Relaxed crystal structures

DyThN2 (R-3m), relaxed in r2SCAN:
{"group": "R-3m", "cell": {"a": 3.567, "c": 17.412}, "sites": [["Dy", "3a", 0, 0, 0], ["Th", "3b", 0, 0, 0.5], ["N", "6c", 0, 0, 0.2519]]}

DyTaOs2 (Fm-3m), relaxed in r2SCAN:
{"group": "Fm-3m", "cell": {"a": 6.527}, "sites": [["Dy", "4a", 0, 0, 0], ["Ta", "4b", 0.5, 0.5, 0.5], ["Os", "8c", 0.25, 0.25, 0.25]]}

DyWN2 (P63/mmc), relaxed in r2SCAN:
{"group": "P6_3/mmc", "cell": {"a": 2.999, "c": 11.89}, "sites": [["Dy", "2a", 0, 0, 0], ["W", "2d", "1/3", "2/3", 0.75], ["N", "4f", "1/3", "2/3", 0.1445]]}

DyWN2 (C2/m), relaxed in r2SCAN:
{"group": "C2/m", "cell": {"a": 12.241, "b": 3.344, "c": 6.471, "beta": 114.26}, "sites": [["Dy", "4i", 0.5831, 0, 0.3611], ["W", "4i", 0.168, 0, 1.0293], ["N", "4i", 0.236, 0, 0.3217], ["N", "2a", 0, 0, 0], ["N", "2c", 0, 0, 0.5]]}

DyWN2 (C2/m), relaxed in r2SCAN:
{"group": "C2/m", "cell": {"a": 11.124, "b": 3.185, "c": 5.721, "beta": 109.25}, "sites": [["Dy", "4i", 0.6037, 0, 0.3282], ["W", "4i", 0.1566, 0, 0.8761], ["N", "4i", 0.2579, 0, 0.2665], ["N", "2a", 0, 0, 0], ["N", "2c", 0, 0, 0.5]]}

DyNbN2 (P63/mmc), relaxed in r2SCAN:
{"group": "P6_3/mmc", "cell": {"a": 3.187, "c": 11.06}, "sites": [["Dy", "2a", 0, 0, 0], ["Nb", "2d", "1/3", "2/3", 0.75], ["N", "4f", "1/3", "2/3", 0.1322]]}

DyPaN2 (R-3m), relaxed in r2SCAN:
{"group": "R-3m", "cell": {"a": 3.465, "c": 17.108}, "sites": [["Dy", "3a", 0, 0, 0], ["Pa", "3b", 0, 0, 0.5], ["N", "6c", 0, 0, 0.2479]]}

DyReN2 (C2/m), relaxed in r2SCAN:
{"group": "C2/m", "cell": {"a": 11.454, "b": 3.095, "c": 5.646, "beta": 110.56}, "sites": [["Dy", "4i", 0.6015, 0, 0.3253], ["Re", "4i", 0.1518, 0, 0.8743], ["N", "4i", 0.2548, 0, 0.2547], ["N", "2a", 0, 0, 0], ["N", "2c", 0, 0, 0.5]]}

DyReSi2 (Cmcm), relaxed in r2SCAN:
{"group": "Cmcm", "cell": {"a": 4.118, "b": 16.927, "c": 4.089}, "sites": [["Dy", "4c", 0, 0.1001, 0.25], ["Re", "4c", 0, 0.7496, 0.25], ["Si", "4c", 0, 0.4667, 0.25], ["Si", "4c", 0, 0.325, 0.25]]}

DyIrSi2 (Cmcm), relaxed in r2SCAN:
{"group": "Cmcm", "cell": {"a": 4.112, "b": 16.671, "c": 4.152}, "sites": [["Dy", "4c", 0, 0.1053, 0.25], ["Ir", "4c", 0, 0.3239, 0.25], ["Si", "4c", 0, 0.4633, 0.25], ["Si", "4c", 0, 0.7494, 0.25]]}
